Relaxed point defects in Sr4Bi6O19 (I23)

Each is one defect in a periodic cell, named by the atoms that it adds and removes. Nearby atoms may have rearranged, and its site needn't be the most stable one. Unless it was free, the lattice is the bulk crystal's, which may come from another functional.

One interstitial C atom (Bi18CO57Sr12), relaxed in r2SCAN with the lattice free:
88
Lattice="0.1188 -9.7776 0.0162 0.0375 -0.0164 9.7621 -14.5776 -14.5128 14.612" pbc="T T T"
O 0.031 -3.487 0.026
Sr -1.37 -1.41 1.381
O -1.712 -4.817 2.082
O 0.081 -6.956 3.099
Bi -0.004 -4.848 3.251
O 0.105 -9.781 3.432
O -1.982 -11.492 4.726
Bi -3.175 -9.772 4.815
Bi 0.049 -8.146 4.783
O -2.043 -8.025 4.807
O -4.734 -11.183 4.852
O -1.409 -4.868 4.851
Bi -0.022 -1.58 4.881
O 0.002 -9.703 6.232
Sr -3.445 -3.493 6.209
O 0.052 -6.964 6.53
Bi -0.008 -4.826 6.471
O -0.129 -2.732 6.619
O -3.036 -9.822 6.913
O -6.551 -9.825 6.961
O -1.719 -4.924 7.626
O -4.744 -7.706 7.947
O -4.724 -11.914 7.987
Bi -4.774 -9.809 8.06
O -4.799 -4.893 8.292
Sr -1.349 -8.459 8.409
Sr -8.23 -11.237 8.772
O -6.774 -16.446 9.563
Bi -4.699 -13.064 9.717
O -6.097 -9.901 9.699
O -3.341 -9.745 9.679
Bi -4.805 -6.527 9.658
O -0.003 -6.283 9.71
Bi -1.582 -4.896 9.728
O -2.706 -3.158 9.681
Bi -7.978 -14.743 9.815
O -2.72 -6.646 9.781
O -9.718 -16 9.893
O -9.528 -13.291 9.852
O -6.787 -12.986 9.858
O -9.161 -9.663 10.645
O -4.741 -4.919 11.064
Bi -4.71 -9.805 11.306
O -4.592 -11.898 11.443
O -4.951 -7.693 11.401
C -9.598 -10.167 11.741
Sr -7.737 -7.819 11.695
O -7.601 -14.964 11.843
O -10.198 -11.274 11.789
O -11.582 -14.424 11.934
O -6.385 -9.826 12.507
O -2.998 -9.683 12.471
O -9.344 -9.54 12.874
O -9.671 -16.569 13.038
Bi -9.488 -14.462 13.037
Sr -5.984 -13.284 13.198
Sr -3.431 -6.319 13.177
O -7.481 -11.538 14.481
O -7.572 -8.052 14.488
O -11.896 -21.17 14.614
O -11.685 -17.767 14.619
O -14.506 -14.533 14.557
Bi -6.384 -9.843 14.62
O -4.792 -8.428 14.623
O -4.792 -4.924 14.582
Bi -12.962 -19.422 14.663
Bi -9.569 -17.782 14.683
Bi -9.682 -11.528 14.743
O -8.151 -14.635 14.8
O -10.97 -14.313 14.82
O -9.7 -9.705 15.825
Sr -6.117 -16.015 16.041
Sr -13.09 -13.279 16.097
O -9.621 -16.676 16.405
Bi -9.568 -14.518 16.365
O -12.825 -19.336 16.744
O -9.565 -12.427 16.684
O -7.842 -14.661 17.503
O -11.312 -14.779 17.555
O -14.423 -17.246 17.75
Sr -11.408 -17.579 17.966
O -13.233 -19.269 19.474
O -12.53 -12.86 19.462
Bi -11.232 -14.52 19.649
O -12.525 -16.198 19.674
Sr -12.215 -21.866 21.951
O -12.902 -19.384 22.304
Sr -13.101 -16.06 22.948
